Relaxed structures: Nb on InGaP2(001)

The contact is strained to fit the semiconductor's face, in one or more orientations, and the learned potential PET-MAD chose the terminations. DFT then relaxed each cell, with the semiconductor's middle held.

A periodic cell with two interfaces (Ga20In20Nb58P47), relaxed in r2SCAN:
145
Lattice="4.002 8.0041 0 -8.0041 4.002 0 -0.8414 -2.447 36.9074" pbc="T T T"
P -6.003 4.002 0
P -2.001 4.002 0
P 2.001 4.002 0
P -2.001 8.004 0
P 2.001 8.004 0
In -2.001 2.001 1.549
In -6.003 6.003 1.549
In -2.001 6.003 1.549
In 2.001 6.003 1.549
In -2.001 10.005 1.549
P -4.002 2.001 3.098
P 0 2.001 3.098
P -4.002 6.003 3.098
P 0 6.003 3.098
P -4.002 10.005 3.098
Ga 0 0 4.406
Ga -4.002 4.002 4.406
Ga 0 4.002 4.406
Ga -4.002 8.004 4.406
Ga 0 8.004 4.406
P -6.001 3.964 5.712
P -2.013 4.042 5.678
P 2.017 4.082 5.692
P 1.985 7.883 5.729
P -2.012 8.028 5.797
In -2.013 1.955 7.116
In -5.873 6.035 7.119
In -1.998 6.008 7.381
In -2.064 10.053 7.404
In 1.714 5.934 7.452
P 0.122 1.987 8.639
P -3.88 2.472 8.73
Ga -0.346 4.387 8.949
P -4.224 6.261 9.098
P -3.958 9.791 9.254
P -0.821 6.899 9.69
Ga -0.498 0.084 9.808
Ga -3.133 4.374 10.005
Nb 1.606 6.233 10.301
Ga 0.311 8.888 10.387
Ga -2.987 7.812 10.535
Nb -6.242 5.432 10.743
P 1.294 3.919 11.021
Nb -0.944 5.024 11.572
Nb -3.409 10.387 11.722
P -5.215 3.419 11.766
Nb -1.684 0.355 12.141
P -1.81 2.736 12.113
P -4.858 6.493 12.527
P 0.246 6.962 12.57
Nb -4.302 1.603 13.074
Nb 0.584 2.682 13.09
Nb -3.323 4.575 13.076
Nb 2.14 5.207 13.139
Nb -2.198 7.367 13.142
P -0.472 -0.705 13.931
Nb -5.859 4.496 14.191
Nb -1.777 2.603 14.64
Nb -0.413 5.292 14.566
Nb 1.059 7.817 14.732
Nb -2.909 9.633 14.679
Nb -4.504 7.196 14.788
Nb -4.172 2.667 15.85
Nb 1.115 3.375 15.945
Nb -2.879 5.321 15.902
Nb -0.113 0.685 15.974
Nb 2.542 5.965 16.035
Nb -1.473 7.94 16.044
Nb -6.558 2.776 17.315
Nb -1.29 3.481 17.296
Nb -5.291 5.435 17.252
Nb 0.06 6.142 17.335
Nb -2.585 0.815 17.355
Nb -3.918 8.107 17.398
Nb 0.296 1.552 18.618
Nb -3.731 3.571 18.649
Nb 1.619 4.23 18.668
Nb -2.395 6.231 18.692
Nb 2.969 6.907 18.692
Nb -1.02 8.911 18.692
Nb -2.174 1.715 20.026
Nb -6.077 3.675 20.003
Nb -0.847 4.372 19.963
Nb -4.804 6.347 20.002
Nb 0.519 7.038 20.091
Nb -3.466 8.991 20.053
Nb 0.728 2.416 21.212
Nb -0.548 -0.148 21.31
Nb -4.539 1.838 21.416
Nb -3.267 4.514 21.432
Nb 2.062 5.15 21.432
Nb -1.929 7.213 21.456
Nb -0.43 5.219 22.637
Nb -6.907 2.009 22.703
Nb -1.61 2.637 22.736
Nb -5.639 4.657 22.803
Nb -4.47 7.242 22.786
Nb -3.048 -0.005 22.947
P 2.86 6.572 23.366
P 1.011 2.914 23.601
Nb -0.03 0.618 24.222
Nb -3.907 2.888 24.153
Nb -1.555 8.289 24.22
Nb -2.81 5.5 24.334
Nb 1.719 5.009 24.752
P -6.182 2.996 24.923
P -0.451 6.158 24.932
P -3.882 8.043 25.028
P -2.232 1.364 25.09
Nb -0.798 3.556 25.303
In -3.193 4.066 26.928
In 1.442 6.995 26.937
In -6.907 4.334 27.113
In 1.37 3.427 27.183
In -2.837 6.994 27.163
P -0.964 3.572 28.384
P -0.702 7.554 28.417
P -0.797 -0.409 28.644
P -4.952 3.629 28.63
P -4.742 7.532 28.782
Ga -4.847 1.524 29.796
Ga -0.937 1.622 29.837
Ga -0.811 5.567 29.776
Ga -4.848 5.54 30.043
Ga -4.784 9.605 29.956
P -6.786 1.55 31.205
P -2.891 1.567 31.18
P 1.081 1.572 31.207
P -2.777 5.551 31.205
P 1.16 5.556 31.173
In -2.842 -0.446 32.743
In -6.844 3.556 32.743
In -2.842 3.556 32.743
In 1.16 3.556 32.743
In -2.842 7.558 32.743
P -0.841 -0.446 34.292
P -4.843 3.556 34.292
P -0.841 3.556 34.292
P -4.843 7.558 34.292
P -0.841 7.558 34.292
Ga -4.843 1.555 35.6
Ga -0.841 1.555 35.6
Ga -4.843 5.557 35.6
Ga -0.841 5.557 35.6
Ga -4.843 9.559 35.6

A periodic cell with two interfaces (Ga16In16Nb49P37), relaxed in r2SCAN:
118
Lattice="8.0041 0 0 0 8.0041 0 3.1933 -0.1045 36.9646" pbc="T T T"
P 2.001 0 0
P 6.003 0 0
P 2.001 4.002 0
P 6.003 4.002 0
In 2.001 2.001 1.549
In 6.003 2.001 1.549
In 2.001 6.003 1.549
In 6.003 6.003 1.549
P 4.002 2.001 3.098
P 8.004 2.001 3.098
P 4.002 6.003 3.098
P 8.004 6.003 3.098
Ga 4.002 0 4.406
Ga 8.004 0 4.406
Ga 4.002 4.002 4.406
Ga 8.004 4.002 4.406
P 2.018 4.079 5.693
P 5.985 7.85 5.669
P 2.025 0.069 5.808
P 5.991 4.007 5.753
In 5.771 1.868 7.086
In 2.189 6.025 7.348
In 5.274 5.979 7.276
In 2.143 2.171 7.362
P 7.893 2.176 8.573
Ga 4.728 1.589 9.428
P 3.037 3.465 9.669
Ga 0.903 5.859 9.728
P 6.027 7.173 9.654
Ga 6.917 3.933 9.757
P 2.867 7.967 9.818
Nb 3.92 5.729 9.912
Ga 8.819 1.582 10.64
Nb 4.845 3.249 11.53
Nb 6.941 5.881 11.636
Nb 4.709 0.097 11.697
Nb 1.857 4.216 11.851
Nb 1.699 7.385 11.959
P 7.24 0.267 12.354
P 2.799 1.863 12.37
P 7.369 3.48 12.352
P 4.333 5.556 12.418
Nb 5.99 1.68 14.152
Nb 8.683 2.477 14.285
Nb 3.289 3.482 14.293
Nb 5.875 4.354 14.271
Nb 8.519 5.161 14.261
Nb 5.832 6.988 14.294
Nb 3.124 6.153 14.436
Nb 3.306 0.716 14.48
Nb 8.515 7.794 14.487
Nb 4.58 2.555 16.749
Nb 7.214 3.392 16.742
Nb 7.254 0.748 16.765
Nb 1.92 1.649 16.793
Nb 1.84 4.287 16.777
Nb 4.529 5.197 16.812
Nb 7.212 6.068 16.751
Nb 1.91 6.953 16.884
Nb 4.618 7.871 16.867
Nb 8.57 2.528 19.219
Nb 5.886 4.314 19.191
Nb 8.541 5.188 19.249
Nb 3.296 0.737 19.281
Nb 5.927 1.659 19.289
Nb 3.207 3.364 19.305
Nb 3.203 6.079 19.284
Nb 5.892 6.989 19.327
Nb 8.583 7.879 19.282
Nb 4.419 5.132 21.569
Nb 7.369 0.838 21.749
Nb 2.039 1.569 21.712
Nb 7.109 3.524 21.696
Nb 7.193 6.153 21.699
Nb 1.907 6.988 21.718
Nb 4.586 2.499 21.843
Nb 9.769 4.255 21.751
Nb 4.693 7.789 21.952
P 8.539 2.493 23.565
P 2.922 5.891 23.671
P 6.595 7.489 23.913
Nb 5.438 5.267 24.021
Nb 8.399 5.118 24.139
Nb 6.115 2.06 24.206
Nb 2.925 3.026 24.207
Nb 9.064 0.037 24.301
Nb 4.046 0.18 24.626
P 4.89 3.566 25.774
Nb 3.147 5.26 26.017
P 9.183 3.864 26.072
In 9.48 1.46 26.886
In 8.778 6.596 26.903
In 5.396 6.612 26.964
In 5.362 1.494 27.208
P 3.151 5.904 28.485
P 3.282 1.841 28.647
P 7.42 1.841 28.617
P 7.14 5.989 28.687
Ga 7.218 3.849 29.884
Ga 3.192 3.895 29.872
Ga 3.223 7.881 29.93
Ga 7.234 -0.048 30.025
P 5.204 3.902 31.204
P 9.206 3.909 31.222
P 5.203 7.894 31.27
P 9.248 7.884 31.276
In 5.194 1.896 32.8
In 9.196 1.896 32.8
In 5.194 5.898 32.8
In 9.196 5.898 32.8
P 3.193 1.896 34.349
P 7.195 1.896 34.349
P 3.193 5.898 34.349
P 7.195 5.898 34.349
Ga 3.193 3.897 35.657
Ga 7.195 3.897 35.657
Ga 3.193 7.9 35.657
Ga 7.195 7.9 35.657

A periodic cell with two interfaces (Ga20In20Nb53P46), relaxed in r2SCAN:
139
Lattice="4.002 4.002 0 -12.0061 8.0041 0 -6.2863 3.2099 35.6603" pbc="T T T"
P -6.003 4.002 0
P -2.001 4.002 0
P 2.001 4.002 0
P -10.005 8.004 0
P -6.003 8.004 0
In -2.001 2.001 1.549
In -6.003 6.003 1.549
In -2.001 6.003 1.549
In -10.005 10.005 1.549
In -6.003 10.005 1.549
P 0 2.001 3.098
P -8.004 6.003 3.098
P -4.002 6.003 3.098
P 0 6.003 3.098
P -8.004 10.005 3.098
Ga -4.002 4.002 4.406
Ga 0 4.002 4.406
Ga -12.006 8.004 4.406
Ga -8.004 8.004 4.406
Ga -4.002 8.004 4.406
P -6.002 4.004 5.73
P -1.998 4.039 5.717
P 2.002 3.973 5.708
P -10.027 7.94 5.749
P -5.996 7.978 5.686
In -1.869 2.002 7.2
In -5.986 6.021 7.268
In -1.93 6.032 7.31
In -6.065 9.892 7.318
In -9.933 9.965 7.28
P -8.006 6.055 8.805
P 0.128 6.129 8.858
P -8.032 9.915 8.933
P -12.012 9.998 8.925
P -4.018 5.999 8.98
Ga 1.338 3.98 9.655
Ga -2.692 4.079 9.731
Ga -3.458 8.134 9.991
Ga -8.941 7.961 10.101
Nb -11.983 7.977 10.501
Nb -0.768 3.013 11.351
Nb 0.058 5.897 11.432
Nb -5.006 5.702 11.566
P -10.589 9.732 11.815
P -9.817 12.814 11.925
Ga -2.249 7.243 12.006
P -4.598 8.114 12.139
P -3.057 4.242 12.189
P -6.998 10.524 12.241
P -8.02 7.452 12.256
Nb -11.967 8.561 13.605
Nb -8.848 9.695 13.681
Nb -11.134 11.514 13.699
Nb -7.117 5.338 13.836
Nb -2.31 2.356 13.878
Nb -1.42 5.087 13.889
Nb -6.316 8.154 13.875
Nb -4.715 3.834 14.08
Nb -3.895 6.521 14.056
Nb -9.527 6.917 14.087
Nb -9.519 11.988 16.007
Nb -10.316 9.195 16.066
Nb -12.709 10.754 16.068
Nb 0.082 5.577 16.178
Nb -7.175 10.392 16.201
Nb -3.08 4.4 16.3
Nb -7.897 7.581 16.252
Nb -4.751 8.768 16.293
Nb -5.566 5.96 16.355
Nb -2.348 7.184 16.366
Nb -11.899 8.637 18.333
Nb -14.408 10.081 18.317
Nb -11.109 11.367 18.27
Nb -1.629 4.845 18.42
Nb -8.677 9.85 18.358
Nb -9.475 7.045 18.458
Nb -6.252 8.223 18.49
Nb -4.791 3.693 18.568
Nb -3.952 6.557 18.589
Nb -7.11 5.421 18.675
Nb -7.036 10.555 20.643
Nb -12.71 10.749 20.635
Nb -10.246 9.366 20.688
Nb -9.512 12.071 20.679
Nb -12.053 13.369 20.695
Nb -3.231 4.11 20.804
Nb -2.367 6.93 20.828
Nb -7.763 7.795 20.817
Nb -4.522 8.9 20.886
Nb -5.542 5.891 20.973
P -14.354 10.058 22.44
P -9.765 7.579 22.538
P -6.76 4.548 22.913
Nb -11.886 8.943 22.953
Nb -8.482 9.879 22.97
Nb -3.931 6.262 23.104
Nb -4.696 3.065 23.161
Nb -10.944 11.706 23.226
Nb -13.707 12.417 23.168
Nb -5.61 8.889 23.254
Nb -7.538 6.874 23.511
P -8.987 11.541 24.789
P -5.424 7.058 24.93
Nb -10.461 7.538 24.938
In -4.144 4.674 25.665
In -7.957 8.926 25.7
In -12.228 10.114 25.66
In -12.277 13.516 25.672
In -8.291 5.361 25.928
P -10.245 9.134 27.169
P -14.221 9.371 27.232
P -6.197 5.09 27.322
P -2.239 5.175 27.332
P -6.272 9.25 27.524
Ga -10.238 11.295 28.487
Ga -6.26 7.109 28.651
Ga -2.295 7.154 28.655
Ga -10.34 7.283 28.705
Ga -14.259 11.233 28.684
P -8.288 7.214 29.943
P -12.212 11.215 29.913
P -8.339 11.229 29.943
P -4.281 7.198 29.969
P -16.285 11.208 29.963
In -8.287 5.211 31.496
In -4.285 5.211 31.496
In -12.289 9.213 31.496
In -8.287 9.213 31.496
In -12.289 13.215 31.496
P -6.286 5.211 33.045
P -14.29 9.213 33.045
P -10.288 9.213 33.045
P -6.286 9.213 33.045
P -14.29 13.215 33.045
Ga -10.288 7.212 34.353
Ga -6.286 7.212 34.353
Ga -2.284 7.212 34.353
Ga -14.29 11.214 34.353
Ga -10.288 11.214 34.353
